Relaxed structures from a DFT study of one added water molecule (whole or as two hydroxyls) in amorphous In-Zn oxide (In:Zn = 1:1)

They can include metastable forms and reference structures, such as a clean host or a free molecule. Learned potentials proposed many of the starting structures, and made any amorphous part.

A periodic cell (H2In36O91Zn36), relaxed in r2SCAN:
165
Lattice="12.8149 0 0 0 12.8149 0 0 0 12.8149" pbc="T T T"
O 1.822 2.164 0.026
O 1.198 11.657 0.413
O 11.181 11.841 0.353
In 5.207 12.657 0.572
O 3.183 9.363 0.706
In 9.669 10.421 0.694
O 6.47 1.537 0.769
H 0.559 8.794 0.944
Zn 5.029 9.005 0.944
O 8.857 3.679 1.111
Zn 7.607 5.144 1.264
In 4.645 5.537 1.294
O 5.667 10.806 1.332
Zn 11.784 1.952 1.377
O 0.61 6.327 1.433
O 3.839 3.517 1.484
O 11.564 3.865 1.523
O 8.336 6.915 1.477
In 10.492 7.118 1.539
Zn 12.632 12.309 1.599
In 8.351 0.865 1.67
O 5.603 7.435 1.842
Zn 2.223 10.583 1.8
O 10.676 9.082 1.962
In 2.306 2.059 2.133
O 8.695 11.69 2.101
O 4.113 0.881 2.305
O 0.406 1.177 2.387
O 10.181 1.439 2.512
In 5.534 2.541 2.459
O 6.202 4.589 2.495
Zn 6.987 10.986 2.707
Zn 1.645 7.264 2.781
In 12.691 4.941 2.93
Zn 7.328 7.8 2.884
O 1.108 9.104 2.93
In 9.851 3.556 2.971
O 3.391 6.238 2.968
O 10.71 5.887 3.147
O 12.039 11.483 3.186
Zn 12.003 9.538 3.347
O 7.225 1.584 3.381
O 1.505 3.555 3.359
O 2.531 11.529 3.471
Zn 4.684 7.504 3.639
Zn 10.488 12.663 3.711
O 7.522 9.47 3.799
Zn 4.066 12.65 4.032
O 11.553 3.477 4.193
O 5.938 11.829 4.278
Zn 0.135 2.145 4.36
O 8.512 4.437 4.403
In 2.813 4.786 4.388
O 0.936 6.126 4.355
Zn 2.375 9.708 4.365
O 4.636 3.631 4.535
In 6.397 4.869 4.524
O 6.412 6.971 4.476
O 4.129 9.045 4.516
In 0.676 12.14 4.583
Zn 9.725 6.122 4.738
O 1.703 1.117 4.853
O 11.78 0.559 5.081
O 11.175 9.667 5.106
O 9.145 12.207 5.115
In 7.288 0.469 5.189
In 9.145 9.867 5.196
In 5.753 10.005 5.362
O 9.172 7.676 5.707
O 1.196 10.436 5.742
O 4.321 0.81 5.793
Zn 11.291 3.632 6.099
Zn 5.021 2.607 6.153
O 7.041 2.333 6.25
O 2.863 5.636 6.323
O 0.294 3.921 6.518
In 8.474 3.877 6.543
O 10.188 5.206 6.45
In 0.7 5.972 6.466
In 7.182 7.376 6.48
Zn 12.448 9.448 6.529
O 7.497 9.738 6.522
Zn 2.451 0.991 6.575
O 6.692 5.205 6.574
In 10.604 0.282 6.782
O 10.08 2.362 7.026
O 4.588 10.651 7.022
O 12.355 7.532 7.138
Zn 2.608 10.494 7.177
O 5.4 8.008 7.339
Zn 4.923 12.501 7.27
O 6.912 12.715 7.253
Zn 3.643 7.241 7.359
In 10.323 7.015 7.575
O 2.256 2.555 7.846
O 2.376 8.644 7.761
O 9.815 11.421 7.752
O 12.363 0.702 7.895
Zn 0.258 2.501 7.861
Zn 2.891 4.401 7.932
Zn 7.896 11.194 7.869
O 2.395 12.318 7.873
O 4.997 3.131 8.048
Zn 5.625 5.038 8.21
O 8.211 6.834 8.221
O 12.631 10.235 8.357
In 6.864 1.83 8.475
Zn 5.327 9.542 8.492
O 8.204 3.689 8.611
O 1.196 5.423 8.646
O 3.888 5.901 8.822
O 4.982 0.558 9.028
O 10.126 8.655 8.953
H 1.766 6.026 9.147
In 0.678 12.223 9.088
O 8.755 0.939 9.337
In 9.981 2.638 9.253
Zn 8.19 8.398 9.344
In 1.01 8.636 9.287
O 7.198 10.008 9.348
In 3.448 1.866 9.386
O 10.543 5.863 9.425
In 10.772 10.583 9.362
O 12.023 3.15 9.459
Zn 12.35 5.234 9.718
In 8.367 5.426 9.867
O 6.198 5.488 10.032
O 4.618 10.172 10.225
O 1.621 1.002 10.347
O 12.752 7.296 10.449
Zn 4.782 12.122 10.387
O 1.334 10.499 10.5
O 11.765 12.122 10.484
O 6.623 2.244 10.634
O 3.687 3.373 10.733
In 4.412 6.676 10.764
In 10.669 7.608 10.839
O 2.587 7.842 10.821
Zn 7.749 0.429 10.881
Zn 5.532 3.865 10.913
O 8.514 7.247 10.967
In 0.485 2.61 11.148
O 9.349 3.831 11.079
O 10.718 9.675 11.44
In 6.546 10.023 11.372
O 0.209 4.678 11.568
In 2.999 9.837 11.554
O 6.422 12.095 11.559
Zn 10.706 0.389 11.788
O 5.677 8.092 11.896
In 12.562 10.608 11.979
O 3.705 12.187 12.014
Zn 2.046 0.296 12.195
O 11.598 2.078 12.231
In 1.124 6.697 12.218
In 7.781 2.89 12.27
O 8.914 0.956 12.384
In 10.939 4.271 12.409
O 3.334 5.724 12.428
Zn 3.061 3.691 12.487
O 10.821 6.349 12.524
O 6.328 4.568 12.647
Zn 7.539 7.592 12.594
O 0.44 8.74 12.798
O 7.996 9.517 12.751

A periodic cell (H2In36O91Zn36), relaxed in HSE06:
165
Lattice="12.8149 0 0 0 12.8149 0 0 0 12.8149" pbc="T T T"
O 1.836 2.173 0.009
O 1.183 11.674 0.405
O 11.175 11.82 0.351
In 5.224 12.631 0.567
O 3.192 9.391 0.684
In 9.646 10.45 0.729
O 6.457 1.495 0.758
Zn 5.031 9.011 0.94
H 0.568 8.8 0.955
O 8.694 3.499 1.262
Zn 7.579 5.081 1.299
In 4.604 5.55 1.342
O 5.682 10.804 1.34
Zn 11.742 1.989 1.372
O 0.686 6.261 1.396
O 3.838 3.522 1.483
O 11.473 3.905 1.499
O 8.299 6.867 1.463
In 10.424 7.119 1.533
Zn 12.625 12.323 1.6
In 8.35 0.926 1.683
Zn 2.21 10.593 1.779
O 5.568 7.436 1.857
O 10.644 9.076 1.949
In 2.302 2.074 2.109
O 8.666 11.737 2.084
O 4.093 0.899 2.303
O 0.391 1.214 2.347
In 5.539 2.529 2.406
O 10.188 1.43 2.543
O 6.142 4.584 2.517
Zn 6.986 11.003 2.733
Zn 1.624 7.243 2.776
In 12.677 4.933 2.894
Zn 7.295 7.782 2.878
O 1.097 9.088 2.915
In 9.838 3.541 2.997
O 3.382 6.24 3.006
O 10.721 5.924 3.142
O 12.051 11.49 3.189
O 1.5 3.556 3.342
Zn 11.984 9.543 3.333
O 7.173 1.563 3.389
O 2.521 11.525 3.463
Zn 4.681 7.501 3.674
Zn 10.484 12.656 3.737
O 7.538 9.457 3.775
Zn 4.055 12.667 4.027
O 11.558 3.481 4.171
Zn 0.12 2.112 4.312
O 0.906 6.099 4.33
Zn 2.37 9.709 4.337
O 5.931 11.823 4.305
O 8.503 4.43 4.41
In 2.791 4.779 4.395
In 6.387 4.85 4.538
O 6.411 6.945 4.483
O 4.13 9.054 4.531
O 4.611 3.673 4.597
In 0.673 12.12 4.598
Zn 9.725 6.112 4.738
O 1.679 1.093 4.855
O 11.78 0.537 5.101
O 11.147 9.673 5.096
O 9.131 12.206 5.132
In 7.287 0.465 5.197
In 9.126 9.837 5.174
In 5.736 10.013 5.381
O 9.15 7.664 5.707
O 1.191 10.418 5.729
O 4.307 0.814 5.804
Zn 11.284 3.635 6.08
Zn 5.037 2.599 6.164
O 7.064 2.327 6.259
O 2.819 5.661 6.313
O 10.172 5.199 6.449
In 0.674 5.976 6.432
O 0.267 3.942 6.548
In 7.175 7.356 6.481
Zn 12.437 9.436 6.52
O 7.492 9.744 6.5
Zn 2.442 0.997 6.576
In 8.471 3.878 6.557
O 6.699 5.195 6.58
In 10.612 0.292 6.8
O 10.085 2.364 7.03
O 4.582 10.656 7.033
O 12.314 7.512 7.073
Zn 2.595 10.49 7.178
O 5.404 8.01 7.32
Zn 4.921 12.508 7.276
O 6.91 12.722 7.261
Zn 3.64 7.247 7.369
In 10.31 7.006 7.568
O 2.27 2.577 7.849
O 2.37 8.645 7.792
Zn 7.914 11.196 7.849
O 9.829 11.458 7.798
O 12.363 0.713 7.909
Zn 0.261 2.509 7.875
Zn 2.845 4.442 7.928
O 2.362 12.311 7.86
O 5.046 3.102 8.07
Zn 5.63 5.016 8.226
O 8.214 6.831 8.217
O 12.647 10.23 8.358
In 6.881 1.822 8.481
Zn 5.344 9.545 8.484
O 8.232 3.707 8.627
O 1.192 5.466 8.633
O 3.902 5.9 8.822
O 10.146 8.652 8.93
O 4.964 0.552 9.041
H 1.75 6.071 9.137
In 0.678 12.236 9.09
O 8.765 0.968 9.347
In 9.985 2.651 9.251
Zn 8.222 8.399 9.334
In 1.024 8.663 9.313
O 7.206 9.995 9.336
In 3.475 1.897 9.372
O 10.556 5.875 9.425
In 10.802 10.574 9.359
O 12.016 3.152 9.477
Zn 12.362 5.237 9.692
In 8.377 5.437 9.871
O 6.208 5.493 10.044
O 4.631 10.161 10.231
O 1.639 1.017 10.332
O 12.772 7.309 10.448
Zn 4.792 12.113 10.398
O 1.349 10.491 10.515
O 11.794 12.117 10.488
O 6.658 2.237 10.631
O 3.714 3.375 10.73
In 4.43 6.662 10.77
In 10.689 7.616 10.824
O 2.604 7.826 10.841
Zn 7.757 0.439 10.9
Zn 5.563 3.851 10.925
O 8.542 7.246 10.958
In 0.5 2.595 11.141
O 9.381 3.865 11.117
O 10.761 9.673 11.39
In 6.57 10.014 11.353
O 0.241 4.674 11.542
In 3.019 9.826 11.539
O 6.439 12.069 11.549
Zn 10.727 0.39 11.798
O 5.694 8.1 11.888
In 12.567 10.606 11.982
O 3.72 12.196 12.026
Zn 2.062 0.298 12.182
O 11.621 2.09 12.224
In 1.137 6.726 12.21
In 7.819 2.889 12.257
In 11.034 4.317 12.343
O 8.931 0.965 12.39
O 3.393 5.725 12.432
Zn 3.085 3.698 12.478
O 10.845 6.38 12.529
O 6.382 4.518 12.639
Zn 7.55 7.591 12.575
O 8.033 9.518 12.717
O 0.442 8.744 12.813

A periodic cell (H2In36O91Zn36), relaxed in r2SCAN:
165
Lattice="12.8149 0 0 0 12.8149 0 0 0 12.8149" pbc="T T T"
O 1.807 2.166 0.013
O 0.205 8.939 0.334
O 11.155 11.903 0.348
O 1.181 11.762 0.452
O 3.034 9.391 0.587
In 9.661 10.433 0.607
In 5.216 12.659 0.588
O 6.468 1.538 0.777
H 12.132 8.87 0.818
Zn 4.881 8.985 0.888
O 8.842 3.706 1.111
H 0.823 9.017 1.102
Zn 7.554 5.129 1.259
In 4.591 5.523 1.317
O 5.551 10.769 1.349
Zn 11.784 1.964 1.358
O 0.685 6.305 1.368
O 3.834 3.494 1.477
O 11.544 3.875 1.498
O 8.214 6.928 1.477
In 10.313 7.081 1.564
Zn 12.594 12.332 1.625
In 8.34 0.83 1.667
Zn 2.366 10.766 1.719
O 5.491 7.451 1.833
O 10.84 9.046 1.762
O 8.631 11.637 2.025
In 2.288 2.048 2.123
O 4.109 0.885 2.319
O 0.38 1.201 2.412
O 10.17 1.429 2.491
In 5.528 2.533 2.47
O 6.168 4.589 2.503
Zn 6.932 10.943 2.675
Zn 1.628 7.247 2.784
In 12.673 4.949 2.879
Zn 7.204 7.815 2.878
O 1.105 9.088 2.908
In 9.823 3.541 2.963
O 3.353 6.202 3.001
O 10.685 5.896 3.151
O 12.023 11.484 3.207
O 1.49 3.571 3.335
O 7.233 1.577 3.374
Zn 12.019 9.538 3.354
O 2.537 11.568 3.447
Zn 4.613 7.49 3.668
Zn 10.507 12.704 3.729
O 7.515 9.46 3.787
Zn 4.08 12.669 4.051
O 11.52 3.494 4.168
O 0.855 6.13 4.326
Zn 2.346 9.738 4.316
O 5.936 11.819 4.271
Zn 0.155 2.216 4.393
O 8.502 4.447 4.406
In 2.779 4.756 4.433
O 4.624 3.624 4.549
In 6.38 4.862 4.531
O 6.356 6.963 4.477
O 4.105 9.083 4.469
In 0.685 12.193 4.571
O 1.72 1.161 4.849
Zn 9.72 6.109 4.758
O 11.788 0.599 5.086
O 11.148 9.635 5.076
O 9.151 12.204 5.091
In 7.286 0.456 5.182
In 9.124 9.881 5.196
In 5.726 9.995 5.371
O 9.156 7.671 5.71
O 1.18 10.472 5.711
O 4.33 0.825 5.801
Zn 11.262 3.595 6.08
O 7.066 2.325 6.219
Zn 5.043 2.615 6.164
O 2.789 5.669 6.31
O 0.291 3.844 6.422
In 0.59 5.94 6.415
In 8.472 3.874 6.54
O 10.212 5.207 6.467
In 7.17 7.366 6.473
Zn 12.414 9.54 6.529
O 7.488 9.749 6.514
Zn 2.465 1.07 6.575
O 6.688 5.197 6.578
In 10.614 0.269 6.784
O 10.072 2.339 7.024
O 4.556 10.665 7.004
O 12.32 7.604 7.125
Zn 2.565 10.501 7.187
O 6.912 12.705 7.249
Zn 3.648 7.226 7.277
O 5.382 8.05 7.251
Zn 4.902 12.503 7.284
In 10.296 7.037 7.585
O 9.836 11.382 7.716
Zn 0.269 2.47 7.826
O 2.433 8.655 7.758
O 2.409 12.363 7.819
O 12.389 0.673 7.872
O 2.258 2.701 7.862
Zn 7.907 11.19 7.871
O 5.101 3.053 8.071
Zn 2.58 4.644 8.124
Zn 5.585 4.978 8.196
O 8.199 6.842 8.22
O 12.698 10.168 8.39
In 6.885 1.801 8.465
O 1.012 5.799 8.545
Zn 5.302 9.549 8.456
O 8.223 3.684 8.604
O 3.925 5.91 8.776
O 4.979 0.542 9.041
In 0.936 8.051 9
O 10.103 8.66 8.993
In 0.719 12.205 9.069
In 9.979 2.623 9.248
O 8.761 0.916 9.337
In 3.498 1.935 9.322
O 7.174 10.005 9.333
In 10.833 10.562 9.331
O 12.022 3.138 9.414
O 10.548 5.897 9.443
Zn 8.165 8.399 9.352
Zn 12.347 5.19 9.625
In 8.363 5.421 9.857
O 6.2 5.477 10.015
O 4.614 10.19 10.188
O 1.649 1.051 10.291
Zn 4.762 12.149 10.423
O 11.701 12.182 10.43
O 6.637 2.23 10.64
O 1.359 10.774 10.597
O 3.695 3.426 10.699
In 4.392 6.63 10.732
O 12.713 7.428 10.666
O 2.548 7.773 10.801
Zn 7.735 0.424 10.881
Zn 5.556 3.854 10.9
In 10.632 7.622 10.879
O 8.481 7.241 10.971
In 0.484 2.597 11.118
O 9.346 3.827 11.068
In 2.951 9.774 11.38
In 6.515 10.017 11.355
O 0.191 4.665 11.503
O 10.748 9.708 11.487
O 6.429 12.08 11.58
Zn 10.667 0.431 11.754
O 5.611 8.092 11.875
In 12.565 10.778 11.925
O 3.724 12.242 12.044
Zn 2.043 0.294 12.119
O 11.592 2.098 12.21
In 1.185 6.549 12.163
In 7.781 2.888 12.276
O 8.896 0.97 12.384
In 10.937 4.284 12.379
O 3.327 5.688 12.413
Zn 3.1 3.626 12.472
O 6.306 4.558 12.642
O 10.755 6.348 12.561
Zn 7.455 7.583 12.566
O 7.97 9.496 12.728

A periodic cell (H2In36O91Zn36), relaxed in HSE06:
165
Lattice="12.8149 0 0 0 12.8149 0 0 0 12.8149" pbc="T T T"
O 1.803 2.207 0.007
O 0.198 8.986 0.402
O 1.175 11.809 0.428
O 11.16 11.885 0.352
O 3.066 9.457 0.529
In 9.652 10.44 0.61
In 5.259 12.662 0.575
O 6.485 1.523 0.776
H 12.11 8.885 0.821
Zn 4.891 8.998 0.867
O 8.786 3.635 1.18
H 0.762 9.059 1.218
Zn 7.536 5.096 1.267
O 0.728 6.251 1.34
Zn 11.759 1.986 1.361
In 4.546 5.538 1.376
O 5.546 10.79 1.36
O 3.842 3.502 1.485
O 11.511 3.898 1.485
O 8.191 6.906 1.463
In 10.278 7.075 1.56
Zn 2.442 10.868 1.629
Zn 12.602 12.332 1.633
In 8.35 0.858 1.675
O 5.451 7.46 1.844
O 10.782 9.036 1.769
O 8.61 11.661 1.991
In 2.29 2.069 2.104
O 4.1 0.915 2.323
O 0.379 1.225 2.386
In 5.54 2.53 2.433
O 10.17 1.427 2.514
O 6.133 4.592 2.511
Zn 6.933 10.957 2.686
Zn 1.597 7.212 2.787
In 12.667 4.931 2.866
Zn 7.178 7.803 2.867
O 1.062 9.04 2.91
In 9.82 3.539 2.975
O 3.342 6.207 3.048
O 10.684 5.91 3.143
O 12.035 11.485 3.213
O 1.498 3.566 3.338
Zn 11.986 9.535 3.349
O 7.204 1.562 3.375
O 2.535 11.568 3.407
Zn 4.61 7.501 3.698
O 7.522 9.453 3.761
Zn 10.505 12.695 3.752
Zn 4.072 12.69 4.042
O 11.525 3.486 4.152
Zn 2.334 9.742 4.243
Zn 0.144 2.176 4.35
O 0.825 6.095 4.322
O 5.933 11.824 4.288
O 8.496 4.433 4.41
In 2.769 4.748 4.452
In 6.379 4.858 4.534
O 6.356 6.95 4.48
O 4.099 9.098 4.484
O 4.617 3.664 4.594
In 0.683 12.168 4.581
Zn 9.715 6.101 4.756
O 1.696 1.125 4.861
O 11.785 0.57 5.107
O 11.113 9.638 5.074
O 9.133 12.192 5.097
In 7.288 0.453 5.185
In 9.097 9.86 5.169
In 5.707 10.016 5.375
O 9.137 7.662 5.713
O 1.185 10.451 5.688
O 4.314 0.829 5.81
Zn 11.254 3.594 6.064
O 7.085 2.315 6.228
Zn 5.058 2.605 6.168
O 2.755 5.683 6.31
In 0.574 5.93 6.405
O 0.265 3.854 6.459
In 8.468 3.874 6.547
O 10.2 5.204 6.465
In 7.16 7.357 6.475
Zn 12.404 9.539 6.51
O 7.473 9.751 6.487
Zn 2.455 1.057 6.584
O 6.7 5.193 6.574
In 10.623 0.274 6.807
O 10.073 2.337 7.025
O 4.552 10.664 7.012
O 12.307 7.591 7.106
Zn 2.553 10.484 7.183
Zn 3.637 7.226 7.316
O 5.385 8.032 7.262
Zn 4.897 12.506 7.289
O 6.906 12.708 7.251
In 10.283 7.033 7.579
Zn 0.271 2.465 7.844
O 2.427 8.653 7.814
Zn 7.915 11.188 7.849
O 9.843 11.412 7.756
O 2.379 12.342 7.817
O 12.39 0.667 7.889
O 2.267 2.703 7.869
O 5.13 3.04 8.08
Zn 2.567 4.659 8.115
Zn 5.599 4.966 8.204
O 8.204 6.843 8.216
Zn 5.313 9.551 8.45
O 12.695 10.156 8.381
In 6.894 1.789 8.466
O 0.994 5.812 8.535
O 8.242 3.702 8.609
O 3.935 5.89 8.788
O 4.956 0.541 9.047
In 0.876 8.036 8.959
O 10.127 8.659 8.985
In 0.72 12.205 9.08
In 9.971 2.632 9.242
O 8.768 0.936 9.334
In 3.51 1.953 9.321
O 7.174 9.988 9.319
In 10.852 10.557 9.334
O 12.006 3.13 9.427
O 10.561 5.916 9.438
Zn 8.196 8.4 9.351
Zn 12.339 5.164 9.596
In 8.375 5.432 9.855
O 6.215 5.477 10.023
O 4.609 10.187 10.198
O 1.642 1.078 10.28
Zn 4.758 12.145 10.437
O 11.719 12.166 10.438
O 6.68 2.218 10.631
O 1.365 10.775 10.607
O 3.73 3.417 10.702
In 4.419 6.594 10.745
O 12.737 7.471 10.684
O 2.573 7.707 10.827
Zn 7.745 0.431 10.892
Zn 5.593 3.829 10.899
In 10.656 7.628 10.876
O 8.512 7.238 10.963
In 0.481 2.598 11.12
O 9.376 3.85 11.078
In 2.932 9.704 11.318
In 6.522 10.01 11.329
O 0.199 4.67 11.479
O 10.767 9.709 11.474
O 6.445 12.057 11.564
Zn 10.691 0.427 11.771
O 5.63 8.093 11.861
In 12.575 10.774 11.932
Zn 2.049 0.333 12.105
In 1.203 6.538 12.149
O 3.758 12.37 12.057
O 11.602 2.109 12.21
In 7.825 2.888 12.264
O 8.912 0.975 12.388
In 10.983 4.311 12.353
O 3.377 5.677 12.432
Zn 3.132 3.628 12.469
Zn 7.476 7.593 12.547
O 6.373 4.5 12.619
O 10.764 6.362 12.566
O 7.984 9.508 12.693
